Relaxed structures: Pnnm OsP2(101) on Fm-3m MgO(100)

1 cell of OsP2(101) on 4 of MgO(100), with [010] along [011]; the film is strained by +0.8% and +0.4% in the plane and +0.2% along its normal. The learned potential PET-MAD placed the film on the substrate, for up to three pairs of terminations. DFT then relaxed up to 6 Å on each side of the interface, with the rest of the substrate held and the rest of the film rigid, and the same atoms of each slab alone.

The interface (36 Mg, 36 O, 18 Os and 36 P atoms), relaxed in r2SCAN+rVV10:
126
Lattice="5.9181 0 0 0 5.9181 0 0 0 53.76" pbc="T T F"
Mg 2.956 0 6.88
Mg 5.915 0 6.88
O 1.477 1.479 6.864
O 4.436 1.479 6.864
Mg 2.956 2.959 6.88
Mg 5.915 2.959 6.88
O 1.477 4.438 6.864
O 4.436 4.438 6.864
O 2.956 -0.001 8.987
O 5.915 -0.001 8.987
Mg 1.477 1.479 8.968
Mg 4.436 1.479 8.968
O 2.956 2.958 8.987
O 5.915 2.958 8.987
Mg 1.477 4.438 8.968
Mg 4.436 4.438 8.968
Mg 2.957 0 11.063
Mg 5.916 0 11.063
O 1.478 1.479 11.08
O 4.437 1.479 11.08
Mg 2.957 2.959 11.063
Mg 5.916 2.959 11.063
O 1.478 4.438 11.08
O 4.437 4.438 11.08
O 0 0 13.163
O 2.959 0 13.163
Mg 1.48 1.48 13.163
Mg 4.439 1.48 13.163
O 0 2.959 13.163
O 2.959 2.959 13.163
Mg 1.48 4.439 13.163
Mg 4.439 4.439 13.163
Mg 0 0 15.255
Mg 2.959 0 15.255
O 1.48 1.48 15.255
O 4.439 1.48 15.255
Mg 0 2.959 15.255
Mg 2.959 2.959 15.255
O 1.48 4.439 15.255
O 4.439 4.439 15.255
O 0 0 17.348
O 2.959 0 17.348
Mg 1.48 1.48 17.348
Mg 4.439 1.48 17.348
O 0 2.959 17.348
O 2.959 2.959 17.348
Mg 1.48 4.439 17.348
Mg 4.439 4.439 17.348
Mg 0 0.002 19.446
Mg 2.959 0.002 19.448
O 1.48 1.482 19.446
O 4.438 1.482 19.448
Mg 0 2.961 19.446
Mg 2.959 2.961 19.448
O 1.479 4.441 19.448
O 4.438 4.441 19.446
O 5.917 0.006 21.549
Mg 1.476 1.483 21.542
Mg 4.446 1.485 21.548
O 0 2.963 21.549
Mg 1.471 4.444 21.547
Mg 4.441 4.442 21.542
O 2.96 0.005 21.55
O 2.958 2.962 21.55
O 1.483 1.491 23.626
Mg 2.951 2.953 23.649
O 4.435 4.45 23.622
Mg 2.966 5.91 23.65
Mg 0.003 0.011 23.69
O 4.458 1.488 23.683
Mg 5.915 2.972 23.689
O 1.459 4.447 23.673
P 2.203 1.016 26.128
P 3.686 3.975 26.131
Os 4.345 1.778 26.416
Os 1.548 4.741 26.42
P 0.676 2.531 26.687
P 5.214 5.488 26.688
P 3.67 2.462 28.506
P 2.22 5.424 28.509
Os 4.441 0.227 28.9
Os 1.45 3.187 28.9
P 0.715 0.963 29.32
P 5.175 3.922 29.316
P 3.682 0.987 31.027
P 2.209 3.956 31.02
Os 1.465 1.72 31.438
Os 4.427 4.678 31.439
P 5.171 2.459 31.845
P 0.726 5.399 31.854
P 2.209 2.481 33.565
P 3.682 5.431 33.572
Os 1.465 0.245 33.983
Os 4.427 3.204 33.983
P 5.171 0.984 34.39
P 0.726 3.924 34.399
P 2.209 1.006 36.109
P 3.682 3.956 36.116
Os 4.427 1.729 36.528
Os 1.465 4.689 36.528
P 0.726 2.45 36.944
P 5.171 5.428 36.934
P 3.682 2.481 38.661
P 2.209 5.45 38.654
Os 4.427 0.254 39.073
Os 1.465 3.214 39.072
P 0.726 0.975 39.488
P 5.171 3.953 39.479
P 3.682 1.006 41.206
P 2.209 3.975 41.198
Os 1.465 1.739 41.617
Os 4.427 4.697 41.617
P 5.171 2.478 42.024
P 0.726 5.418 42.033
P 2.218 2.481 43.728
P 3.675 5.441 43.73
Os 1.475 0.265 44.124
Os 4.417 3.224 44.123
P 5.172 0.985 44.533
P 0.72 3.942 44.534
P 2.22 0.917 46.456
P 3.67 3.877 46.459
Os 4.499 1.652 46.562
Os 1.391 4.61 46.563
P 0.69 2.447 46.958
P 5.201 5.408 46.959

The strained slab of Pnnm OsP2(101) alone (18 Os and 36 P atoms), relaxed in r2SCAN+rVV10:
54
Lattice="5.9181 0 0 0 5.9181 0 0 0 34.56" pbc="T T F"
P 2.24 1.083 6.819
P 3.653 4.042 6.818
Os 4.345 1.876 7.209
Os 1.549 4.835 7.209
P 0.692 2.619 7.399
P 5.201 5.578 7.399
P 3.662 2.518 9.271
P 2.232 5.48 9.269
Os 4.444 0.277 9.663
Os 1.45 3.237 9.663
P 0.719 1.022 10.067
P 5.175 3.981 10.064
P 3.684 1.04 11.785
P 2.211 4.008 11.777
Os 1.467 1.772 12.196
Os 4.428 4.73 12.196
P 5.173 2.511 12.603
P 0.728 5.451 12.612
P 2.211 2.533 14.322
P 3.684 5.483 14.329
Os 1.467 0.298 14.741
Os 4.428 3.256 14.741
P 5.173 1.036 15.147
P 0.728 3.976 15.156
P 2.211 1.059 16.867
P 3.684 4.008 16.874
Os 4.428 1.781 17.286
Os 1.467 4.741 17.285
P 0.728 2.502 17.701
P 5.173 5.48 17.692
P 3.684 2.533 19.419
P 2.211 5.502 19.411
Os 4.428 0.306 19.83
Os 1.467 3.266 19.83
P 0.728 1.027 20.246
P 5.173 4.005 20.237
P 3.684 1.059 21.963
P 2.211 4.027 21.956
Os 1.467 1.791 22.374
Os 4.428 4.75 22.375
P 5.173 2.53 22.781
P 0.728 5.47 22.79
P 2.219 2.534 24.486
P 3.676 5.493 24.487
Os 1.477 0.317 24.882
Os 4.418 3.276 24.881
P 5.174 1.037 25.29
P 0.722 3.994 25.291
P 2.222 0.969 27.213
P 3.672 3.929 27.216
Os 4.5 1.704 27.319
Os 1.393 4.662 27.321
P 0.692 2.499 27.716
P 5.202 5.461 27.716
